Relaxed crystal structures

CdSnI4 (R-3m), relaxed in optB86b-vdW:
{"group": "R-3m", "cell": {"a": 4.344, "c": 83.749}, "sites": [["Cd", "6c", 0, 0, 0.0832], ["Sn", "3a", 0, 0, 0], ["Sn", "3b", 0, 0, 0.5], ["I", "6c", 0, 0, 0.19], ["I", "6c", 0, 0, 0.2703], ["I", "6c", 0, 0, 0.3566], ["I", "6c", 0, 0, 0.4367]]}

CdI2 (P-3m1), relaxed in optB86b-vdW:
{"group": "P-3m1", "cell": {"a": 4.254, "c": 6.859}, "sites": [["Cd", "1a", 0, 0, 0], ["I", "2d", "1/3", "2/3", 0.2523]]}

SnI2 (P-3m1), relaxed in optB86b-vdW:
{"group": "P-3m1", "cell": {"a": 4.476, "c": 7.009}, "sites": [["Sn", "1a", 0, 0, 0], ["I", "2d", "1/3", "2/3", 0.2683]]}

CdI2 (P42/nmc), relaxed in optB86b-vdW:
{"group": "P4_2/nmc", "origin": 1, "cell": {"a": 4.386, "c": 12.672}, "sites": [["Cd", "2a", 0, 0, 0], ["I", "4d", 0, 0.5, 0.1394]]}

CdI (P-3m1), relaxed in optB86b-vdW:
{"group": "P-3m1", "cell": {"a": 4.284, "c": 9.395}, "sites": [["Cd", "2c", 0, 0, 0.1419], ["I", "2d", "1/3", "2/3", 0.3187]]}

SnI2 (Pmmn), relaxed in optB86b-vdW:
{"group": "Pmmn", "origin": 2, "cell": {"a": 4.402, "b": 6.367, "c": 8.814}, "sites": [["Sn", "2b", 0.25, 0.75, 0.1572], ["I", "2a", 0.25, 0.25, 0.1342], ["I", "2a", 0.25, 0.25, 0.6062]]}

SnI2 (Pmma), relaxed in optB86b-vdW:
{"group": "Pmma", "cell": {"a": 12.697, "b": 4.424, "c": 8.768}, "sites": [["Sn", "2a", 0, 0, 0], ["Sn", "2f", 0.25, 0.5, 0.2825], ["I", "2e", 0.25, 0, 0.9896], ["I", "2e", 0.25, 0, 0.5207], ["I", "4j", -0.0024, 0.5, 0.2612]]}

CdSnI4 (Pmma), relaxed in optB86b-vdW:
{"group": "Pmma", "cell": {"a": 12.55, "b": 4.359, "c": 8.579}, "sites": [["Sn", "2a", 0, 0, 0], ["Cd", "2f", 0.25, 0.5, 0.301], ["I", "2e", 0.25, 0, 1.0187], ["I", "2e", 0.25, 0, 0.5193], ["I", "4j", 0.0097, 0.5, 0.2671]]}

SnI2 (Cmcm), relaxed in optB86b-vdW:
{"group": "Cmcm", "cell": {"a": 4.437, "b": 16.943, "c": 13.145}, "sites": [["Sn", "4a", 0, 0, 0], ["Sn", "4c", 0, 0.6296, 0.25], ["I", "4c", 0, 0.9793, 0.25], ["I", "4c", 0, 0.2525, 0.25], ["I", "8f", 0, 0.6336, 0.0088]]}

SnI2 (Cmc21), relaxed in optB86b-vdW:
{"group": "Cmc2_1", "cell": {"a": 4.438, "b": 16.862, "c": 13.208}, "sites": [["Sn", "4a", 0, -0.0011, 0.016], ["Sn", "4a", 0, 0.63, 0.2611], ["I", "4a", 0, 0.9787, 0.2547], ["I", "4a", 0, 0.2533, 0.2616], ["I", "4a", 0, 0.6337, 0.0215], ["I", "4a", 0, 0.6349, 0.5019]]}

CdI2 (Pmma), relaxed in optB86b-vdW:
{"group": "Pmma", "cell": {"a": 12.392, "b": 4.216, "c": 8.348}, "sites": [["Cd", "2a", 0, 0, 0], ["Cd", "2f", 0.25, 0.5, 0.2788], ["I", "2e", 0.25, 0, 1.0073], ["I", "2e", 0.25, 0, 0.5118], ["I", "4j", 0.0012, 0.5, 0.2483]]}

SnI2 (C2/m), relaxed in optB86b-vdW:
{"group": "C2/m", "cell": {"a": 19.62, "b": 4.42, "c": 8.762, "beta": 102.72}, "sites": [["Sn", "2a", 0, 0, 0], ["Sn", "4i", 0.6642, 0, 0.8021], ["I", "4i", 0.1646, 0, 0.0926], ["I", "4i", 0.5003, 0, 0.7367], ["I", "4i", 0.1634, 0, 0.5627]]}
